Relaxed structures from a DFT study of a Mo vacancy near the interface of h-BN on monolayer MoS2

They can include metastable forms and reference structures, such as a clean host or a free molecule. Learned potentials proposed many of the starting structures, and made any amorphous part.

A periodic cell (B126Mo25N126S52, charge +1, net moment 1 μB), relaxed in r2SCAN+rVV10:
329
Lattice="11.4384 0 0 0 19.8119 0 0 0 16.3476" pbc="T T T"
S 1.592 0.443 1.524
S 9.95 1.198 1.519
S 6.867 1.969 1.52
S 3.795 2.739 1.525
S 0.715 3.474 1.523
S 9.072 4.236 1.515
S 5.989 5.02 1.517
S 2.905 5.802 1.546
S 8.224 7.313 1.506
S 5.128 8.07 1.528
S 10.288 9.658 1.475
S 7.267 10.387 1.514
S 4.232 11.124 1.534
S 1.128 11.837 1.537
S 9.484 12.665 1.523
S 6.407 13.419 1.521
S 3.329 14.16 1.527
S 0.267 14.92 1.521
S 8.618 15.702 1.52
S 5.536 16.457 1.524
S 2.463 17.213 1.523
S 10.829 17.972 1.522
S 7.746 18.74 1.521
S 4.667 19.502 1.523
S 11.304 6.551 1.574
S 2.043 8.826 1.571
Mo 8.635 9.136 3.035
Mo 8.189 0.702 3.078
Mo 5.11 1.466 3.08
Mo 2.041 2.218 3.083
Mo 10.39 2.974 3.078
Mo 7.306 3.749 3.075
Mo 4.234 4.519 3.086
Mo 1.142 5.246 3.087
Mo 9.538 6.01 3.065
Mo 6.463 6.795 3.069
Mo 3.384 7.587 3.117
Mo 5.547 9.851 3.086
Mo 2.486 10.566 3.079
Mo 10.773 11.359 3.086
Mo 7.724 12.155 3.076
Mo 4.658 12.906 3.088
Mo 1.573 13.636 3.082
Mo 9.939 14.438 3.075
Mo 6.859 15.19 3.08
Mo 3.776 15.942 3.082
Mo 0.707 16.7 3.079
Mo 9.065 17.473 3.078
Mo 5.985 18.233 3.08
Mo 2.908 18.989 3.081
Mo 11.27 19.748 3.08
S 1.591 0.441 4.639
S 9.948 1.2 4.638
S 6.87 1.973 4.634
S 3.798 2.734 4.641
S 0.708 3.469 4.642
S 9.07 4.245 4.63
S 6.002 5.026 4.635
S 2.91 5.785 4.649
S 11.279 6.555 4.583
S 8.239 7.325 4.603
S 5.17 8.062 4.645
S 10.359 9.637 4.614
S 7.307 10.369 4.628
S 4.232 11.119 4.643
S 1.131 11.837 4.627
S 9.482 12.671 4.627
S 6.416 13.417 4.642
S 3.326 14.163 4.642
S 0.262 14.92 4.636
S 8.622 15.701 4.637
S 5.538 16.457 4.638
S 2.461 17.214 4.639
S 10.828 17.972 4.636
S 7.747 18.741 4.636
S 4.669 19.502 4.638
S 2.121 8.807 4.663
N 8.77 0.166 7.947
N 5.502 2.997 7.949
B 4.956 6.77 7.943
N 6.319 7.241 7.928
N 3.867 7.713 7.941
B 6.591 8.657 7.927
B 4.139 9.129 7.934
N 7.953 9.128 7.934
N 5.502 9.601 7.918
N 3.05 10.073 7.945
N 0.599 10.543 7.948
B 8.225 10.545 7.944
N 9.586 11.016 7.942
B 0.872 11.959 7.948
N 11.221 12.903 7.94
B 10.676 16.676 7.947
N 0.6 17.147 7.937
N 9.586 17.619 7.948
B 0.872 18.563 7.937
N 2.234 19.034 7.949
B 9.859 19.035 7.94
N 11.221 19.507 7.927
B 4.957 0.165 7.969
B 2.506 0.638 7.958
N 6.318 0.637 7.957
B 0.055 1.11 7.961
N 3.868 1.11 7.955
N 1.417 1.582 7.968
B 9.043 1.581 7.967
B 6.591 2.052 7.956
N 10.405 2.054 7.982
B 4.139 2.525 7.962
N 7.954 2.525 7.968
B 1.689 2.997 8
N 3.05 3.469 7.986
B 10.677 3.468 8.018
N 0.6 3.941 8.03
B 8.226 3.94 7.989
B 5.774 4.411 7.957
N 9.587 4.412 8.02
B 3.322 4.884 7.989
N 7.137 4.883 7.967
B 0.872 5.355 8.029
N 4.684 5.355 7.955
N 2.233 5.827 8.012
B 9.859 5.826 8.016
B 7.409 6.298 7.963
N 11.221 6.298 8.021
N 8.77 6.769 7.986
B 2.505 7.242 7.985
B 0.055 7.715 8.001
N 1.416 8.185 7.99
B 9.043 8.185 7.968
N 10.404 8.656 7.978
B 1.688 9.6 7.96
B 10.676 10.072 7.953
B 5.774 11.017 7.955
B 3.323 11.488 7.965
N 7.136 11.489 7.958
N 4.685 11.96 7.981
N 2.234 12.431 7.963
B 9.859 12.432 7.952
B 7.407 12.904 7.997
B 4.958 13.375 8.026
N 8.769 13.375 7.979
B 2.507 13.847 7.993
N 6.319 13.847 8.041
B 0.055 14.318 7.954
N 3.868 14.318 8.036
N 1.418 14.789 7.971
B 9.041 14.791 7.988
B 6.591 15.262 8.049
N 10.403 15.261 7.955
B 4.141 15.732 8.042
N 7.952 15.733 8.02
B 1.69 16.204 7.974
N 3.051 16.675 8.007
B 8.224 17.148 7.993
B 5.774 17.619 8.024
B 3.324 18.09 7.987
N 7.135 18.091 7.999
N 4.685 18.562 7.997
B 7.408 19.505 7.968
N 5.502 16.204 8.059
N 9.042 8.186 11.249
B 7.952 9.129 11.25
N 10.676 10.073 11.25
N 8.225 10.544 11.249
B 9.586 11.016 11.249
N 9.859 12.431 11.25
N 4.957 0.167 11.254
B 8.769 0.167 11.253
N 2.505 0.638 11.254
B 6.318 0.638 11.254
N 0.054 1.11 11.254
B 3.867 1.11 11.254
B 1.416 1.582 11.254
N 9.041 1.582 11.253
N 6.591 2.054 11.253
B 10.403 2.053 11.253
N 4.139 2.525 11.255
B 7.952 2.525 11.252
N 1.688 2.997 11.255
B 5.501 2.997 11.254
B 3.05 3.469 11.255
N 10.676 3.469 11.253
B 0.599 3.94 11.254
N 8.224 3.94 11.252
N 5.773 4.412 11.253
B 9.586 4.412 11.252
N 3.323 4.884 11.255
B 7.135 4.884 11.252
N 0.871 5.356 11.254
B 4.684 5.356 11.254
B 2.233 5.827 11.255
N 9.859 5.827 11.251
N 7.407 6.299 11.251
B 11.221 6.299 11.252
N 4.957 6.771 11.254
B 8.769 6.771 11.25
N 2.506 7.242 11.255
B 6.318 7.242 11.252
N 0.054 7.714 11.252
B 3.867 7.714 11.255
B 1.416 8.186 11.254
N 6.591 8.658 11.251
B 10.403 8.658 11.25
N 4.139 9.129 11.255
N 1.688 9.601 11.254
B 5.501 9.601 11.253
B 3.05 10.073 11.255
B 0.599 10.545 11.252
N 5.773 11.016 11.253
N 3.322 11.488 11.255
B 7.135 11.488 11.251
N 0.871 11.96 11.252
B 4.684 11.96 11.254
B 2.233 12.431 11.254
N 7.408 12.903 11.251
B 11.22 12.903 11.251
N 4.956 13.374 11.254
B 8.769 13.375 11.251
N 2.505 13.846 11.254
B 6.318 13.846 11.253
N 0.054 14.318 11.252
B 3.867 14.318 11.254
B 1.416 14.79 11.253
N 9.042 14.79 11.251
N 6.591 15.261 11.253
B 10.403 15.261 11.252
N 4.139 15.733 11.254
B 7.952 15.733 11.252
N 1.688 16.205 11.254
B 5.501 16.205 11.254
B 3.05 16.677 11.254
N 10.676 16.677 11.253
B 0.599 17.148 11.253
N 8.225 17.148 11.253
N 5.774 17.62 11.254
B 9.586 17.62 11.253
N 3.322 18.092 11.254
B 7.135 18.092 11.253
N 0.871 18.563 11.254
B 4.684 18.563 11.254
B 2.233 19.035 11.254
N 9.859 19.035 11.253
N 7.408 19.507 11.253
B 11.22 19.507 11.254
N 5.5 16.206 14.449
B 4.955 0.166 14.539
N 6.317 0.639 14.549
B 0.053 1.112 14.547
N 1.415 1.584 14.541
B 9.041 1.583 14.538
B 6.59 2.054 14.55
N 10.403 2.056 14.524
B 4.138 2.526 14.547
N 7.952 2.526 14.536
B 1.687 2.998 14.51
N 3.048 3.47 14.527
B 10.675 3.47 14.487
N 0.598 3.942 14.479
B 8.224 3.941 14.513
B 5.772 4.413 14.549
N 9.586 4.413 14.481
B 3.32 4.885 14.525
N 7.135 4.884 14.535
B 0.871 5.356 14.482
N 2.231 5.829 14.505
B 9.857 5.828 14.482
B 7.407 6.299 14.535
N 11.219 6.3 14.482
N 8.769 6.771 14.506
B 2.503 7.244 14.532
B 0.053 7.716 14.504
N 1.414 8.186 14.525
B 9.041 8.186 14.524
N 10.402 8.658 14.515
B 10.674 10.073 14.541
B 8.224 10.546 14.549
N 9.585 11.018 14.545
N 7.134 11.49 14.539
N 4.684 11.962 14.531
N 2.233 12.433 14.547
B 9.857 12.433 14.543
B 7.406 12.906 14.503
B 4.956 13.377 14.483
N 8.768 13.377 14.519
B 2.506 13.848 14.517
N 6.317 13.848 14.465
B 0.054 14.32 14.55
N 3.867 14.319 14.475
N 1.416 14.791 14.536
B 9.04 14.792 14.515
B 6.589 15.263 14.457
N 10.402 15.263 14.549
B 4.139 15.734 14.467
N 7.95 15.735 14.484
B 1.688 16.206 14.534
N 3.05 16.677 14.502
B 8.222 17.149 14.513
B 5.772 17.62 14.483
B 3.322 18.092 14.521
N 7.133 18.092 14.507
N 4.683 18.563 14.511
B 7.406 19.507 14.538
N 8.768 0.168 14.558
B 2.504 0.639 14.552
N 3.866 1.111 14.555
N 5.5 2.998 14.558
N 4.682 5.356 14.555
B 4.955 6.772 14.567
N 6.317 7.243 14.576
N 3.865 7.715 14.572
B 6.59 8.659 14.576
B 4.138 9.13 14.58
N 7.952 9.13 14.562
B 1.686 9.601 14.554
N 5.5 9.603 14.59
N 3.049 10.074 14.575
N 0.597 10.545 14.556
B 5.773 11.019 14.551
B 3.322 11.49 14.55
B 0.87 11.96 14.557
N 11.219 12.904 14.561
B 10.674 16.678 14.559
N 0.598 17.149 14.57
N 9.584 17.621 14.558
B 0.871 18.564 14.57
N 2.233 19.035 14.559
B 9.857 19.036 14.566
N 11.219 19.509 14.58

A periodic cell (B126Mo25N126S52, charge -2, net moment 2 μB), relaxed in r2SCAN+rVV10:
329
Lattice="11.4384 0 0 0 19.8119 0 0 0 16.3476" pbc="T T T"
S 9.762 0.649 1.52
S 6.68 1.432 1.524
S 3.609 2.218 1.527
S 0.529 2.914 1.526
S 8.883 3.681 1.527
S 5.824 4.505 1.528
S 2.715 5.288 1.544
S 11.092 5.916 1.528
S 8.101 6.796 1.543
S 5.012 7.549 1.528
S 1.969 8.324 1.527
S 10.175 9.137 1.526
S 7.138 9.867 1.523
S 4.094 10.614 1.524
S 0.973 11.304 1.54
S 9.316 12.153 1.523
S 6.249 12.9 1.516
S 3.16 13.629 1.523
S 0.092 14.383 1.524
S 8.44 15.171 1.52
S 5.353 15.923 1.523
S 2.279 16.672 1.523
S 10.643 17.428 1.523
S 7.557 18.2 1.522
S 4.476 18.968 1.524
S 1.404 19.71 1.523
Mo 8.001 0.157 3.079
Mo 4.92 0.932 3.079
Mo 1.855 1.665 3.079
Mo 10.203 2.409 3.08
Mo 7.12 3.2 3.079
Mo 4.053 4 3.079
Mo 0.938 4.699 3.079
Mo 9.389 5.444 3.08
Mo 6.32 6.275 3.079
Mo 3.235 7.087 3.08
Mo 8.484 8.629 3.08
Mo 5.408 9.344 3.08
Mo 2.358 10.056 3.079
Mo 10.605 10.854 3.08
Mo 7.563 11.644 3.08
Mo 4.507 12.392 3.08
Mo 1.409 13.109 3.08
Mo 9.761 13.916 3.08
Mo 6.683 14.667 3.08
Mo 3.597 15.408 3.079
Mo 0.525 16.162 3.08
Mo 8.879 16.937 3.079
Mo 5.796 17.698 3.079
Mo 2.72 18.446 3.08
Mo 11.083 19.2 3.079
S 9.762 0.648 4.639
S 6.68 1.432 4.635
S 3.609 2.218 4.632
S 0.529 2.914 4.633
S 8.882 3.682 4.632
S 5.824 4.505 4.631
S 2.715 5.288 4.615
S 11.092 5.915 4.632
S 8.101 6.795 4.617
S 5.012 7.549 4.631
S 1.97 8.324 4.633
S 10.175 9.138 4.634
S 7.138 9.867 4.637
S 4.094 10.614 4.635
S 0.973 11.304 4.619
S 9.316 12.153 4.636
S 6.249 12.9 4.643
S 3.16 13.629 4.636
S 0.092 14.383 4.635
S 8.44 15.171 4.639
S 5.353 15.923 4.636
S 2.279 16.672 4.636
S 10.643 17.428 4.636
S 7.557 18.2 4.637
S 4.476 18.968 4.635
S 1.404 19.71 4.636
B 0.105 1.273 7.933
N 1.467 1.744 7.94
N 10.453 2.216 7.936
B 1.739 3.162 7.946
B 5.825 4.576 7.944
N 5.552 9.763 7.939
B 5.825 11.177 7.93
N 7.187 11.65 7.939
N 4.735 12.122 7.937
B 0.105 14.479 7.948
N 11.27 19.669 7.945
B 5.007 0.329 8.03
N 8.818 0.329 7.991
B 2.556 0.801 7.97
N 6.368 0.8 8.03
N 3.918 1.271 7.996
B 9.091 1.745 7.958
B 6.641 2.216 7.981
B 4.19 2.688 7.963
N 8.002 2.687 7.966
N 5.551 3.159 7.963
N 3.101 3.632 7.954
B 10.727 3.634 7.952
N 0.65 4.104 7.967
B 8.277 4.104 7.957
N 9.638 4.575 7.979
B 3.372 5.049 7.959
N 7.187 5.047 7.955
B 0.921 5.521 7.999
N 4.735 5.519 7.95
N 2.284 5.991 8.001
B 9.912 5.991 8.006
B 7.461 6.463 7.966
N 11.272 6.462 8.049
B 5.007 6.935 7.953
N 8.822 6.933 8.013
B 2.555 7.407 8.005
N 6.37 7.405 7.958
N 3.918 7.877 7.981
B 9.095 8.348 8.015
B 6.643 8.82 7.953
B 4.189 9.291 7.959
N 8.004 9.291 7.985
B 1.738 9.761 8.014
N 3.1 10.235 7.98
B 10.726 10.232 8.02
N 0.649 10.706 8.02
B 8.277 10.705 7.965
N 9.637 11.178 7.993
B 3.372 11.648 7.952
B 0.921 12.119 7.973
N 2.283 12.593 7.96
B 9.909 12.591 7.963
B 7.458 13.065 7.952
N 11.271 13.064 7.962
B 5.008 13.537 7.959
N 8.82 13.538 7.961
B 2.556 14.007 7.958
N 6.369 14.01 7.976
N 3.918 14.481 7.981
N 1.467 14.952 7.957
B 9.091 14.952 7.971
B 6.641 15.424 8.014
N 10.453 15.424 7.958
B 4.191 15.895 8.015
N 8.002 15.897 8.015
B 1.74 16.367 7.972
N 3.102 16.839 8.016
B 10.726 16.839 7.962
N 0.65 17.311 7.963
B 8.274 17.311 8.022
N 9.636 17.783 7.99
B 3.374 18.254 8.022
B 0.922 18.726 7.959
N 2.284 19.197 7.988
B 9.908 19.198 7.97
B 7.457 19.669 8.028
B 0.106 7.877 8.054
N 1.466 8.349 8.056
N 10.455 8.819 8.063
N 5.552 16.368 8.052
B 5.824 17.783 8.062
N 7.185 18.255 8.062
N 4.735 18.725 8.063
N 5.007 0.33 11.253
B 8.82 0.331 11.253
N 2.556 0.802 11.253
B 6.369 0.802 11.253
N 0.105 1.273 11.253
B 3.918 1.274 11.253
B 1.467 1.746 11.253
N 9.092 1.745 11.253
N 6.641 2.217 11.253
B 10.454 2.218 11.253
N 4.19 2.688 11.253
B 8.003 2.689 11.253
N 1.739 3.16 11.253
B 5.552 3.161 11.253
B 3.101 3.632 11.253
N 10.726 3.632 11.253
B 0.649 4.104 11.253
N 8.275 4.104 11.253
N 5.824 4.575 11.253
B 9.637 4.576 11.253
N 3.373 5.047 11.253
B 7.186 5.047 11.253
N 0.922 5.518 11.253
B 4.734 5.519 11.253
B 2.283 5.991 11.253
N 9.909 5.99 11.253
N 7.457 6.462 11.253
B 11.271 6.462 11.253
N 5.007 6.933 11.253
B 8.819 6.934 11.253
N 2.556 7.405 11.254
B 6.368 7.405 11.253
N 0.105 7.877 11.254
B 3.917 7.877 11.254
B 1.466 8.348 11.254
N 9.091 8.349 11.253
N 6.64 8.82 11.253
B 10.454 8.82 11.254
N 4.19 9.292 11.254
B 8.003 9.292 11.253
N 1.739 9.764 11.254
B 5.551 9.763 11.254
B 3.1 10.235 11.254
N 10.726 10.236 11.254
B 0.649 10.707 11.254
N 8.275 10.707 11.254
N 5.824 11.179 11.254
B 9.637 11.178 11.254
N 3.373 11.651 11.254
B 7.186 11.65 11.254
N 0.922 12.123 11.254
B 4.734 12.122 11.254
B 2.283 12.594 11.254
N 9.909 12.594 11.254
N 7.458 13.066 11.254
B 11.271 13.065 11.254
N 5.007 13.538 11.253
B 8.82 13.537 11.254
N 2.556 14.01 11.253
B 6.369 14.009 11.253
N 0.105 14.481 11.253
B 3.918 14.481 11.253
B 1.466 14.953 11.253
N 9.092 14.953 11.253
N 6.641 15.424 11.253
B 10.454 15.424 11.253
N 4.19 15.896 11.253
B 8.003 15.896 11.253
N 1.739 16.368 11.253
B 5.552 16.368 11.253
B 3.101 16.84 11.253
N 10.726 16.84 11.253
B 0.649 17.311 11.253
N 8.276 17.311 11.253
N 5.824 17.783 11.253
B 9.637 17.783 11.253
N 3.373 18.255 11.253
B 7.186 18.255 11.253
N 0.922 18.727 11.253
B 4.735 18.727 11.253
B 2.284 19.199 11.253
N 9.909 19.198 11.253
N 7.458 19.67 11.253
B 11.271 19.671 11.253
N 10.454 8.819 14.444
B 5.823 17.782 14.444
N 7.185 18.255 14.445
N 4.734 18.725 14.444
B 5.006 0.329 14.477
N 8.818 0.329 14.516
B 2.556 0.801 14.537
N 6.367 0.8 14.476
N 3.917 1.271 14.511
B 9.091 1.745 14.548
B 6.64 2.216 14.526
B 4.189 2.688 14.543
N 8.002 2.687 14.54
N 5.551 3.159 14.543
N 0.65 4.104 14.539
B 8.276 4.104 14.549
N 9.637 4.575 14.528
B 3.371 5.049 14.548
B 0.921 5.521 14.508
N 2.283 5.991 14.505
B 9.911 5.991 14.501
B 7.46 6.463 14.541
N 11.271 6.462 14.458
N 8.821 6.933 14.494
B 2.554 7.407 14.502
N 6.37 7.405 14.548
B 0.105 7.877 14.453
N 3.917 7.877 14.525
N 1.466 8.349 14.451
B 9.095 8.348 14.492
B 4.189 9.291 14.548
N 8.004 9.291 14.522
B 1.738 9.761 14.493
N 3.099 10.235 14.527
B 10.726 10.232 14.488
N 0.648 10.706 14.487
B 8.277 10.705 14.542
N 9.637 11.178 14.514
B 0.921 12.119 14.534
N 2.283 12.593 14.547
B 9.909 12.591 14.543
N 11.27 13.064 14.545
B 5.007 13.537 14.548
N 8.819 13.538 14.546
B 2.556 14.007 14.549
N 6.369 14.01 14.53
N 3.918 14.481 14.526
N 1.467 14.952 14.55
B 9.091 14.952 14.535
B 6.64 15.424 14.493
N 10.453 15.424 14.548
B 4.19 15.895 14.492
N 8.002 15.897 14.491
B 1.739 16.367 14.535
N 5.551 16.368 14.454
N 3.101 16.839 14.491
B 10.725 16.839 14.544
N 0.649 17.311 14.544
B 8.274 17.311 14.485
N 9.635 17.783 14.517
B 3.373 18.254 14.484
B 0.922 18.726 14.548
N 2.284 19.196 14.518
B 9.907 19.198 14.536
B 7.456 19.669 14.479
B 0.104 1.273 14.574
N 1.467 1.744 14.567
N 10.453 2.216 14.571
B 1.738 3.162 14.561
N 3.1 3.632 14.553
B 10.726 3.634 14.555
B 5.824 4.576 14.563
N 7.186 5.047 14.552
N 4.734 5.519 14.556
B 5.007 6.935 14.554
B 6.643 8.82 14.554
N 5.551 9.763 14.568
B 5.824 11.177 14.577
B 3.372 11.648 14.555
N 7.186 11.65 14.568
N 4.734 12.122 14.57
B 7.458 13.065 14.555
B 0.104 14.479 14.559
N 11.27 19.669 14.562

A periodic cell (B126Mo25N126S52, charge -1, net moment 3 μB), relaxed in r2SCAN+rVV10:
329
Lattice="11.4384 0 0 0 19.8119 0 0 0 16.3476" pbc="T T T"
S 9.861 0.685 1.52
S 6.774 1.462 1.524
S 3.698 2.259 1.527
S 0.613 2.96 1.528
S 8.958 3.709 1.521
S 5.892 4.533 1.526
S 2.781 5.345 1.548
S 11.15 5.963 1.531
S 8.15 6.807 1.53
S 5.086 7.594 1.529
S 2.044 8.397 1.534
S 7.295 9.872 1.518
S 4.235 10.65 1.518
S 1.116 11.376 1.528
S 9.469 12.146 1.518
S 6.398 12.917 1.52
S 3.302 13.67 1.522
S 0.218 14.426 1.523
S 8.577 15.19 1.522
S 5.487 15.952 1.524
S 2.402 16.71 1.523
S 10.76 17.467 1.523
S 7.675 18.23 1.523
S 4.588 19.003 1.524
S 1.509 19.752 1.524
S 10.41 9.051 1.597
Mo 8.103 0.191 3.08
Mo 5.017 0.97 3.08
Mo 1.947 1.712 3.08
Mo 10.289 2.45 3.08
Mo 7.2 3.233 3.08
Mo 4.124 4.045 3.08
Mo 0.992 4.756 3.08
Mo 9.427 5.473 3.08
Mo 6.38 6.304 3.079
Mo 3.302 7.154 3.079
Mo 8.59 8.594 3.079
Mo 5.539 9.373 3.079
Mo 2.487 10.141 3.079
Mo 10.786 10.889 3.079
Mo 7.717 11.646 3.079
Mo 4.646 12.42 3.079
Mo 1.545 13.162 3.079
Mo 9.899 13.924 3.079
Mo 6.821 14.69 3.079
Mo 3.729 15.445 3.079
Mo 0.646 16.203 3.079
Mo 9.002 16.965 3.08
Mo 5.915 17.73 3.08
Mo 2.832 18.487 3.08
Mo 11.189 19.24 3.08
S 9.861 0.685 4.64
S 6.774 1.462 4.636
S 3.698 2.259 4.632
S 0.613 2.96 4.631
S 8.958 3.709 4.638
S 5.892 4.534 4.633
S 2.78 5.345 4.611
S 11.15 5.963 4.629
S 8.15 6.808 4.628
S 5.086 7.595 4.63
S 2.044 8.397 4.624
S 10.41 9.05 4.56
S 7.295 9.872 4.641
S 4.235 10.65 4.641
S 1.116 11.376 4.63
S 9.469 12.146 4.64
S 6.398 12.917 4.638
S 3.302 13.669 4.636
S 0.218 14.426 4.635
S 8.577 15.189 4.637
S 5.487 15.952 4.635
S 2.402 16.71 4.636
S 10.76 17.466 4.637
S 7.675 18.23 4.636
S 4.588 19.003 4.635
S 1.509 19.752 4.636
B 0.071 1.263 7.933
N 1.433 1.734 7.942
N 10.42 2.207 7.933
B 5.79 4.566 7.949
B 4.155 9.281 7.95
N 5.518 9.753 7.937
B 5.79 11.168 7.934
B 3.339 11.639 7.946
N 7.152 11.64 7.946
N 4.701 12.113 7.937
N 11.237 19.659 7.939
B 4.973 0.319 8.026
N 8.784 0.319 7.971
B 2.522 0.791 7.975
N 6.334 0.79 8.016
N 3.884 1.262 7.994
B 9.058 1.735 7.95
B 6.607 2.206 7.974
B 4.155 2.678 7.963
N 7.968 2.678 7.96
N 5.517 3.149 7.959
B 1.704 3.151 7.951
N 3.067 3.622 7.954
B 10.693 3.624 7.958
N 0.616 4.094 7.971
B 8.242 4.094 7.964
N 9.604 4.566 7.985
B 3.338 5.038 7.96
N 7.153 5.037 7.963
B 0.887 5.51 8.002
N 4.701 5.509 7.95
N 2.249 5.981 7.998
B 9.877 5.981 8.016
B 7.426 6.452 7.98
N 11.238 6.453 8.047
B 4.973 6.924 7.955
N 8.787 6.923 8.022
B 2.521 7.396 7.996
N 6.336 7.395 7.964
B 0.071 7.867 8.043
N 3.883 7.867 7.969
N 1.432 8.339 8.034
B 9.06 8.338 8.02
B 6.608 8.81 7.961
N 10.42 8.81 8.043
N 7.97 9.281 7.992
B 1.704 9.752 7.996
N 3.066 10.225 7.961
B 10.692 10.224 8.009
N 0.615 10.696 8.001
B 8.242 10.696 7.972
N 9.603 11.168 7.988
B 0.887 12.11 7.966
N 2.249 12.584 7.955
B 9.875 12.583 7.962
B 7.424 13.056 7.957
N 11.237 13.055 7.956
B 4.973 13.528 7.968
N 8.786 13.528 7.959
B 2.523 13.999 7.967
N 6.335 14.001 7.981
B 0.071 14.47 7.951
N 3.885 14.472 7.993
N 1.433 14.943 7.967
B 9.057 14.943 7.968
B 6.607 15.415 8.016
N 10.42 15.415 7.955
B 4.157 15.886 8.029
N 7.968 15.887 8.006
B 1.706 16.358 7.986
N 3.068 16.829 8.032
B 10.692 16.83 7.96
N 0.616 17.301 7.968
B 8.24 17.302 8.009
N 9.602 17.773 7.975
B 3.34 18.244 8.033
N 7.151 18.245 8.046
B 0.889 18.716 7.965
N 2.25 19.187 7.996
B 9.874 19.188 7.958
B 7.423 19.66 8.012
N 5.518 16.358 8.056
B 5.79 17.773 8.061
N 4.701 18.716 8.063
N 4.973 0.32 11.254
B 8.786 0.32 11.254
N 2.522 0.791 11.254
B 6.335 0.792 11.254
N 0.071 1.263 11.254
B 3.884 1.263 11.254
B 1.433 1.735 11.254
N 9.059 1.735 11.254
N 6.607 2.207 11.254
B 10.42 2.207 11.254
N 4.156 2.678 11.254
B 7.969 2.679 11.254
N 1.705 3.15 11.254
B 5.518 3.15 11.254
B 3.067 3.622 11.254
N 10.693 3.621 11.254
B 0.616 4.093 11.254
N 8.241 4.093 11.254
N 5.79 4.565 11.254
B 9.603 4.565 11.254
N 3.339 5.036 11.254
B 7.152 5.037 11.254
N 0.888 5.508 11.254
B 4.701 5.508 11.254
B 2.25 5.98 11.254
N 9.875 5.98 11.254
N 7.424 6.452 11.253
B 11.237 6.452 11.254
N 4.973 6.923 11.253
B 8.786 6.923 11.253
N 2.522 7.395 11.253
B 6.335 7.395 11.253
N 0.071 7.867 11.253
B 3.883 7.867 11.253
B 1.433 8.338 11.253
N 9.058 8.338 11.253
N 6.607 8.81 11.253
B 10.42 8.81 11.253
N 4.156 9.282 11.253
B 7.969 9.281 11.253
N 1.705 9.754 11.253
B 5.518 9.753 11.253
B 3.067 10.225 11.253
N 10.693 10.226 11.253
B 0.616 10.697 11.253
N 8.241 10.697 11.253
N 5.79 11.169 11.253
B 9.603 11.168 11.253
N 3.339 11.641 11.253
B 7.152 11.64 11.253
N 0.888 12.112 11.253
B 4.701 12.112 11.253
B 2.25 12.584 11.253
N 9.876 12.584 11.253
N 7.425 13.055 11.253
B 11.237 13.055 11.253
N 4.973 13.527 11.253
B 8.786 13.527 11.253
N 2.522 13.999 11.253
B 6.335 13.999 11.253
N 0.071 14.471 11.253
B 3.884 14.471 11.253
B 1.433 14.942 11.253
N 9.059 14.942 11.253
N 6.608 15.414 11.253
B 10.42 15.414 11.253
N 4.156 15.886 11.253
B 7.969 15.886 11.253
N 1.705 16.358 11.253
B 5.518 16.358 11.253
B 3.067 16.829 11.253
N 10.693 16.829 11.253
B 0.616 17.301 11.254
N 8.242 17.301 11.254
N 5.791 17.773 11.254
B 9.603 17.773 11.254
N 3.339 18.245 11.254
B 7.152 18.245 11.254
N 0.888 18.716 11.254
B 4.701 18.716 11.254
B 2.25 19.188 11.254
N 9.876 19.188 11.254
N 7.425 19.66 11.254
B 11.237 19.66 11.254
B 5.789 17.773 14.447
N 4.7 18.716 14.444
B 4.972 0.319 14.481
N 8.784 0.32 14.536
B 2.522 0.791 14.533
N 6.333 0.791 14.491
N 3.883 1.262 14.514
B 6.606 2.206 14.533
B 4.155 2.679 14.545
N 7.968 2.678 14.548
N 5.517 3.15 14.548
B 10.692 3.624 14.55
N 0.615 4.095 14.536
B 8.242 4.095 14.543
N 9.603 4.566 14.522
B 3.337 5.039 14.547
N 7.152 5.037 14.544
B 0.887 5.511 14.505
N 2.249 5.982 14.509
B 9.877 5.981 14.491
B 7.426 6.453 14.527
N 11.237 6.453 14.46
N 8.787 6.924 14.484
B 2.52 7.397 14.511
N 6.335 7.395 14.543
B 0.071 7.867 14.464
N 3.883 7.868 14.537
N 1.431 8.339 14.472
B 9.059 8.338 14.487
B 6.608 8.81 14.545
N 10.419 8.81 14.463
N 7.969 9.281 14.514
B 1.704 9.752 14.51
N 3.065 10.226 14.545
B 10.692 10.224 14.496
N 0.614 10.697 14.505
B 8.241 10.696 14.534
N 9.602 11.168 14.518
B 0.887 12.111 14.54
B 9.874 12.583 14.544
B 7.423 13.056 14.549
B 4.973 13.528 14.539
N 8.785 13.528 14.547
B 2.522 13.999 14.539
N 6.334 14.001 14.525
N 3.884 14.472 14.514
N 1.433 14.943 14.54
B 9.057 14.944 14.539
B 6.606 15.416 14.491
B 4.156 15.887 14.477
N 7.968 15.887 14.501
B 1.706 16.358 14.521
N 5.517 16.359 14.45
N 3.067 16.83 14.475
B 10.691 16.83 14.547
N 0.616 17.301 14.539
B 8.239 17.302 14.498
N 9.601 17.773 14.532
B 3.339 18.245 14.474
N 7.15 18.245 14.461
B 0.888 18.716 14.543
N 2.25 19.187 14.511
B 9.874 19.189 14.549
B 7.422 19.66 14.495
B 0.07 1.264 14.575
N 1.433 1.734 14.565
B 9.057 1.735 14.557
N 10.419 2.207 14.575
B 1.704 3.152 14.557
N 3.066 3.622 14.554
B 5.79 4.566 14.559
N 4.7 5.509 14.557
B 4.972 6.925 14.552
B 4.154 9.282 14.557
N 5.518 9.754 14.569
B 5.79 11.169 14.572
B 3.338 11.64 14.56
N 7.152 11.641 14.56
N 4.7 12.114 14.569
N 2.249 12.584 14.551
N 11.236 13.055 14.55
B 0.07 14.471 14.555
N 10.419 15.415 14.552
N 11.236 19.659 14.568
